Relaxed crystal structures

Hf2In5 (P4/mbm), relaxed in r2SCAN+rVV10:
{"group": "P4/mbm", "cell": {"a": 10.247, "c": 3.05}, "sites": [["Hf", "4g", 0.1803, 0.6803, 0], ["In", "2c", 0, 0.5, 0.5], ["In", "8j", 0.0614, 0.2078, 0.5]]}

Li2Sn5 (P4/mbm), relaxed in r2SCAN+rVV10:
{"group": "P4/mbm", "cell": {"a": 10.244, "c": 3.084}, "sites": [["Li", "4g", 0.1755, 0.6755, 0], ["Sn", "2c", 0, 0.5, 0.5], ["Sn", "8j", 0.0681, 0.2048, 0.5]]}

Ti2In5 (P4/mbm), relaxed in r2SCAN+rVV10:
{"group": "P4/mbm", "cell": {"a": 9.978, "c": 2.996}, "sites": [["Ti", "4g", 0.1792, 0.6792, 0], ["In", "2c", 0, 0.5, 0.5], ["In", "8j", 0.0638, 0.207, 0.5]]}

Na2Bi5 (P4/mbm), relaxed in r2SCAN+rVV10:
{"group": "P4/mbm", "cell": {"a": 11.06, "c": 3.39}, "sites": [["Na", "4g", 0.1796, 0.6796, 0], ["Bi", "2c", 0, 0.5, 0.5], ["Bi", "8j", 0.0638, 0.2032, 0.5]]}

Li5Pt2 (P4/mbm), relaxed in r2SCAN+rVV10:
{"group": "P4/mbm", "cell": {"a": 8.827, "c": 2.674}, "sites": [["Pt", "4g", 0.1812, 0.6812, 0], ["Li", "2c", 0, 0.5, 0.5], ["Li", "8j", 0.0606, 0.2094, 0.5]]}

Li5Pt2 (P4/mbm), relaxed in LDA:
{"group": "P4/mbm", "cell": {"a": 8.669, "c": 2.649}, "sites": [["Pt", "4g", 0.1815, 0.6815, 0], ["Li", "2c", 0, 0.5, 0.5], ["Li", "8j", 0.0603, 0.21, 0.5]]}

Li5Ir2 (P4/mbm), relaxed in r2SCAN+rVV10:
{"group": "P4/mbm", "cell": {"a": 9.178, "c": 2.449}, "sites": [["Ir", "4g", 0.183, 0.683, 0], ["Li", "2c", 0, 0.5, 0.5], ["Li", "8j", 0.0588, 0.2126, 0.5]]}

Li5Rh2 (P4/mbm), relaxed in r2SCAN+rVV10:
{"group": "P4/mbm", "cell": {"a": 9.041, "c": 2.527}, "sites": [["Rh", "4g", 0.1824, 0.6824, 0], ["Li", "2c", 0, 0.5, 0.5], ["Li", "8j", 0.0599, 0.2114, 0.5]]}

Li5Pd2 (P4/mbm), relaxed in r2SCAN+rVV10:
{"group": "P4/mbm", "cell": {"a": 8.908, "c": 2.706}, "sites": [["Pd", "4g", 0.1803, 0.6803, 0], ["Li", "2c", 0, 0.5, 0.5], ["Li", "8j", 0.0619, 0.2083, 0.5]]}

Li5Pt2 (Cmmm), relaxed in r2SCAN+rVV10:
{"group": "Cmmm", "cell": {"a": 4.235, "b": 17.345, "c": 2.647}, "sites": [["Pt", "4i", 0, 0.1416, 0], ["Li", "2d", 0, 0, 0.5], ["Li", "4j", 0, 0.2795, 0.5], ["Li", "4j", 0, 0.4138, 0.5]]}

Li5Pt2 (Ibam), relaxed in r2SCAN+rVV10:
{"group": "Ibam", "cell": {"a": 12.071, "b": 6.396, "c": 5.245}, "sites": [["Pt", "8j", 0.124, 0.2651, 0], ["Li", "8j", 0.0852, 0.6592, 0], ["Li", "8f", 0.2334, 0, 0.25], ["Li", "4a", 0, 0, 0.25]]}
